Relaxed point defects in SiBe2O4 (I-4)

Each is one defect in a periodic cell, named by the atoms that it adds and removes. Nearby atoms may have rearranged, and its site needn't be the most stable one. Unless it was free, the lattice is the bulk crystal's, which may come from another functional.

One Si vacancy (Be32O64Si15, net moment 4 μB), relaxed in r2SCAN:
111
Lattice="0 -7.8782 -7.6827 -7.8782 0 -7.6827 0 7.8782 -7.6827" pbc="T T T"
Be -7.866 1.967 -21.092
O -6.984 -1.092 -20.069
Be -7.876 -3.956 -19.184
Si -5.915 -1.971 -19.196
Si -5.916 1.986 -19.189
O -6.785 -3.045 -18.311
O -5.032 -0.898 -18.322
O -6.782 0.909 -18.306
Be -5.901 0.007 -17.28
O -6.81 -4.827 -16.27
O -5.008 -3.059 -16.273
O -2.838 -0.841 -16.254
O -6.805 -0.872 -16.249
O -5 0.889 -16.244
O -6.811 3.081 -16.236
Si -7.862 -3.955 -15.364
Be -5.901 -1.967 -15.375
Si -3.924 0.016 -15.366
Be -5.911 1.977 -15.356
Be -1.979 1.976 -15.338
Si -3.939 3.939 -15.338
Be -5.9 5.903 -15.338
O -4.806 -4.997 -14.506
O -6.989 -2.878 -14.487
O -3.072 -2.881 -14.506
O -4.797 -1.067 -14.494
O -7.006 1.074 -14.482
O -3.051 1.068 -14.46
O -4.819 2.871 -14.458
O -7.037 5.04 -14.476
O -6.88 -6.694 -14.389
O -0.998 -1.185 -14.389
Be -3.953 -5.895 -13.463
Be -7.871 -1.977 -13.45
Be -3.925 -1.983 -13.463
Be -0.012 -1.967 -13.41
Be -3.932 1.972 -13.435
Be -3.946 5.906 -13.435
O -4.875 -6.767 -12.432
O -6.988 -5 -12.363
O -3.046 -5.026 -12.421
O -4.833 -2.852 -12.421
O -0.89 -2.878 -12.363
O -6.969 -1.097 -12.425
O -3.003 -1.111 -12.432
O -4.833 1.093 -12.42
O -0.894 1.092 -12.386
O -6.98 2.846 -12.409
O -3.028 2.849 -12.403
O -4.85 5.03 -12.403
Be -3.939 -3.939 -11.524
Si -5.892 -1.962 -11.542
Si -1.962 -1.986 -11.506
Be -3.922 0.003 -11.546
Be 0 0 -11.511
Si -5.907 1.963 -11.535
Si -1.963 1.971 -11.513
Be -3.939 3.939 -11.524
Be -0.003 3.956 -11.502
O -2.878 -6.988 -10.685
O -5 -0.89 -10.685
O -6.787 0.894 -10.662
O -1.111 -4.875 -10.616
O -5.026 -4.833 -10.627
O -6.767 -3.003 -10.616
O -2.852 -3.046 -10.627
O -1.097 -0.909 -10.623
O -2.846 0.898 -10.639
O -5.03 3.028 -10.645
O -1.093 3.045 -10.628
O -2.849 4.85 -10.645
Be -1.983 -3.953 -9.585
Be -5.895 -3.925 -9.585
Be -5.911 -0.012 -9.638
Be -1.977 -0.007 -9.598
Be -5.906 3.932 -9.613
Be -1.972 3.946 -9.613
O -1.185 -6.88 -8.659
O -6.694 -0.998 -8.659
O -1.067 -3.081 -8.554
O -2.878 -0.889 -8.561
O -5.04 0.841 -8.572
O -1.074 0.872 -8.566
O -2.871 3.059 -8.59
O -1.068 4.827 -8.588
O -2.881 -4.806 -8.542
O -4.997 -3.072 -8.542
Be -1.967 -1.977 -7.673
Si -3.955 -0.016 -7.684
Si 0 0 -7.683
Be -5.903 1.979 -7.71
Be -1.977 1.967 -7.692
Si -3.939 3.939 -7.71
Si -0.016 3.955 -7.682
Be -1.976 5.9 -7.71
O -0.841 -5.04 -6.794
O -3.059 -2.871 -6.775
O -4.827 -1.068 -6.777
O -0.872 -1.074 -6.799
O -3.081 1.067 -6.812
O -0.889 2.878 -6.804
Be -0.007 1.977 -5.768
O -0.898 -2.846 -4.726
O -3.045 -1.093 -4.737
O -0.909 1.097 -4.742
Si -1.971 -1.963 -3.852
Be -3.956 -0.003 -3.864
Be 0 0 -3.854
Si -1.986 1.962 -3.859
O -1.092 -0.894 -2.979
Be -1.967 0.012 -1.956
